Relaxed crystal structures

ZrTiSe4 (P2/m), relaxed in vdW-DF3-opt2:
{"group": "P2/m", "cell": {"a": 6.313, "b": 3.641, "c": 6.013, "beta": 90.05}, "sites": [["Zr", "1a", 0, 0, 0], ["Ti", "1e", 0.5, 0.5, 0], ["Se", "2m", 0.3455, 0, 0.2564], ["Se", "2n", 0.1787, 0.5, 0.7345]]}

TiNb2S6 (P63/mcm), relaxed in vdW-DF3-opt2:
{"group": "P6_3/mcm", "cell": {"a": 5.752, "c": 11.69}, "sites": [["Ti", "2a", 0, 0, 0.25], ["Nb", "4c", "1/3", "2/3", 0.25], ["S", "12k", 0.3322, 0, 0.1176]]}

TiNb2S6 (P-3m1), relaxed in vdW-DF3-opt2:
{"group": "P-3m1", "cell": {"a": 3.337, "c": 17.358}, "sites": [["Ti", "1a", 0, 0, 0], ["Nb", "2c", 0, 0, 0.3312], ["S", "2d", "1/3", "2/3", 0.0831], ["S", "2d", "2/3", "1/3", 0.2412], ["S", "2d", "2/3", "1/3", 0.421]]}

TiNb2S6 (P-3m1), relaxed in LDA:
{"group": "P-3m1", "cell": {"a": 3.286, "c": 16.821}, "sites": [["Ti", "1a", 0, 0, 0], ["Nb", "2c", 0, 0, 0.3311], ["S", "2d", "1/3", "2/3", 0.0852], ["S", "2d", "2/3", "1/3", 0.2389], ["S", "2d", "2/3", "1/3", 0.423]]}

AlTi2S6 (P-31m), relaxed in vdW-DF3-opt2:
{"group": "P-31m", "cell": {"a": 5.898, "c": 5.541}, "sites": [["Al", "1a", 0, 0, 0], ["Ti", "2c", "1/3", "2/3", 0], ["S", "6k", 0.3332, 0, 0.252]]}

Al2S3 (P-3m1), relaxed in vdW-DF3-opt2:
{"group": "P-3m1", "cell": {"a": 3.569, "c": 17.924}, "sites": [["S", "2d", "1/3", "2/3", 0.0857], ["Al", "2c", 0, 0, 0.1477], ["S", "2d", "2/3", "1/3", 0.2323], ["Al", "2d", "2/3", "1/3", 0.3538], ["S", "2d", "1/3", "2/3", 0.4114]]}

Al2Ti2Se4S3 (P-3m1), relaxed in vdW-DF3-opt2:
{"group": "P-3m1", "cell": {"a": 3.539, "c": 41.904}, "sites": [["S", "2d", "1/3", "2/3", 0.0365], ["Al", "2c", 0, 0, 0.0634], ["S", "2d", "2/3", "1/3", 0.0996], ["Al", "2d", "2/3", "1/3", 0.1517], ["S", "2d", "1/3", "2/3", 0.1766], ["Se", "2d", "2/3", "1/3", 0.2503], ["Ti", "2c", 0, 0, 0.287], ["Se", "2d", "1/3", "2/3", 0.3236], ["Se", "2d", "2/3", "1/3", 0.3924], ["Ti", "2c", 0, 0, 0.429], ["Se", "2d", "1/3", "2/3", 0.4657]]}

Al2Ti2S7 (P-3m1), relaxed in vdW-DF3-opt2:
{"group": "P-3m1", "cell": {"a": 3.468, "c": 40.468}, "sites": [["S", "2d", "1/3", "2/3", 0.0381], ["Al", "2c", 0, 0, 0.067], ["S", "2d", "2/3", "1/3", 0.1045], ["Al", "2d", "2/3", "1/3", 0.1585], ["S", "2d", "1/3", "2/3", 0.185], ["S", "2d", "2/3", "1/3", 0.2591], ["Ti", "2c", 0, 0, 0.2936], ["S", "2d", "1/3", "2/3", 0.3277], ["S", "2d", "2/3", "1/3", 0.3968], ["Ti", "2c", 0, 0, 0.4312], ["S", "2d", "1/3", "2/3", 0.4655]]}

Al2Zr2Ti2Se4S7 (P-3m1), relaxed in vdW-DF3-opt2:
{"group": "P-3m1", "cell": {"a": 3.582, "c": 64.961}, "sites": [["S", "2d", "1/3", "2/3", 0.0233], ["Al", "2c", 0, 0, 0.0403], ["S", "2d", "2/3", "1/3", 0.0635], ["Al", "2d", "2/3", "1/3", 0.0972], ["S", "2d", "1/3", "2/3", 0.1128], ["Se", "2d", "2/3", "1/3", 0.1602], ["Ti", "2c", 0, 0, 0.1836], ["Se", "2d", "1/3", "2/3", 0.207], ["Se", "2d", "2/3", "1/3", 0.2514], ["Ti", "2c", 0, 0, 0.2747], ["Se", "2d", "1/3", "2/3", 0.2981], ["S", "2d", "2/3", "1/3", 0.3423], ["Zr", "2c", 0, 0, 0.3654], ["S", "2d", "1/3", "2/3", 0.3883], ["S", "2d", "2/3", "1/3", 0.4321], ["Zr", "2c", 0, 0, 0.4551], ["S", "2d", "1/3", "2/3", 0.478]]}
